Relaxed structures: CdInPSe

In CdInPSe, every In atom was replaced by Al, Ga or Tl. Each began in the structure of CdInPSe, and the atoms and the lattice relaxed within its symmetry.

CdInPSe (R3m), relaxed in GAM (VASP):
{"group": "R3m", "cell": {"a": 4.298, "c": 21.497}, "sites": [["Cd", "3a", 0, 0, 0.9986], ["In", "3a", 0, 0, 0.5102], ["P", "3a", 0, 0, 0.8786], ["Se", "3a", 0, 0, 0.3839]]}

CdAlPSe (R3m), relaxed in GAM (VASP):
{"group": "R3m", "cell": {"a": 4.067, "c": 20.851}, "sites": [["Al", "3a", 0, 0, 0.4909], ["Cd", "3a", 0, 0, 0.0036], ["P", "3a", 0, 0, 0.1259], ["Se", "3a", 0, 0, 0.6083]]}

CdAlPSe (R3m), relaxed in WC (SIESTA):
{"group": "R3m", "cell": {"a": 4.028, "c": 20.45}, "sites": [["Al", "3a", 0, 0, 0.4908], ["Cd", "3a", 0, 0, 0.0028], ["P", "3a", 0, 0, 0.1252], ["Se", "3a", 0, 0, 0.61]]}

CdGaPSe (R3m), relaxed in GAM (VASP):
{"group": "R3m", "cell": {"a": 4.096, "c": 21.039}, "sites": [["Cd", "3a", 0, 0, 0.9969], ["Ga", "3a", 0, 0, 0.5093], ["P", "3a", 0, 0, 0.8752], ["Se", "3a", 0, 0, 0.3899]]}

CdGaPSe (R3m), relaxed in WC (SIESTA):
{"group": "R3m", "cell": {"a": 4.021, "c": 20.595}, "sites": [["Cd", "3a", 0, 0, 0.0027], ["Ga", "3a", 0, 0, 0.4907], ["P", "3a", 0, 0, 0.1244], ["Se", "3a", 0, 0, 0.6108]]}

CdTlPSe (R3m), relaxed in PBEsol (Quantum ESPRESSO):
{"group": "R3m", "cell": {"a": 4.268, "c": 21.039}, "sites": [["Cd", "3a", 0, 0, 0.0007], ["P", "3a", 0, 0, 0.8804], ["Se", "3a", 0, 0, 0.38], ["Tl", "3a", 0, 0, 0.5102]]}

CdTlPSe (R3m), relaxed in GAM (VASP):
{"group": "R3m", "cell": {"a": 4.385, "c": 21.769}, "sites": [["Cd", "3a", 0, 0, 0.0002], ["P", "3a", 0, 0, 0.1199], ["Se", "3a", 0, 0, 0.6196], ["Tl", "3a", 0, 0, 0.4891]]}

CdTlPSe (R3m), relaxed in WC (SIESTA):
{"group": "R3m", "cell": {"a": 4.296, "c": 21.123}, "sites": [["Cd", "3a", 0, 0, 0.9993], ["P", "3a", 0, 0, 0.1192], ["Se", "3a", 0, 0, 0.6204], ["Tl", "3a", 0, 0, 0.4898]]}

CdTlPSe (R3m), held on the lattice of CdInPSe, relaxed in r2SCAN (VASP):
{"group": "R3m", "cell": {"a": 4.23, "c": 21.056}, "sites": [["Cd", "3a", 0, 0, 0.9998], ["P", "3a", 0, 0, 0.1198], ["Se", "3a", 0, 0, 0.6193], ["Tl", "3a", 0, 0, 0.4899]]}

CdTlPSe (R3m), held on the lattice of CdInPSe, relaxed in PBEsol (Quantum ESPRESSO):
{"group": "R3m", "cell": {"a": 4.202, "c": 20.874}, "sites": [["Cd", "3a", 0, 0, 0.9996], ["P", "3a", 0, 0, 0.1195], ["Se", "3a", 0, 0, 0.6195], ["Tl", "3a", 0, 0, 0.4901]]}

CdTlPSe (R3m), held on the lattice of CdInPSe, relaxed in GAM (VASP):
{"group": "R3m", "cell": {"a": 4.299, "c": 21.491}, "sites": [["Cd", "3a", 0, 0, 0.0006], ["P", "3a", 0, 0, 0.1199], ["Se", "3a", 0, 0, 0.619], ["Tl", "3a", 0, 0, 0.4893]]}

CdTlPSe (R3m), held on the lattice of CdInPSe, relaxed in WC (SIESTA):
{"group": "R3m", "cell": {"a": 4.228, "c": 20.951}, "sites": [["Cd", "3a", 0, 0, 0.0004], ["P", "3a", 0, 0, 0.8808], ["Se", "3a", 0, 0, 0.3801], ["Tl", "3a", 0, 0, 0.51]]}
